Relaxed crystal structures

Cu3TaSe2S2 (Cmm2), relaxed in HSEsol:
{"group": "Cmm2", "cell": {"a": 7.738, "b": 8.007, "c": 5.562}, "sites": [["Cu", "2a", 0, 0, 0], ["Cu", "4c", 0.25, 0.25, 0.4846], ["Ta", "2a", 0, 0, 0.496], ["Se", "4d", 0.2568, 0, 0.7431], ["S", "4e", 0, 0.2317, 0.2552]]}
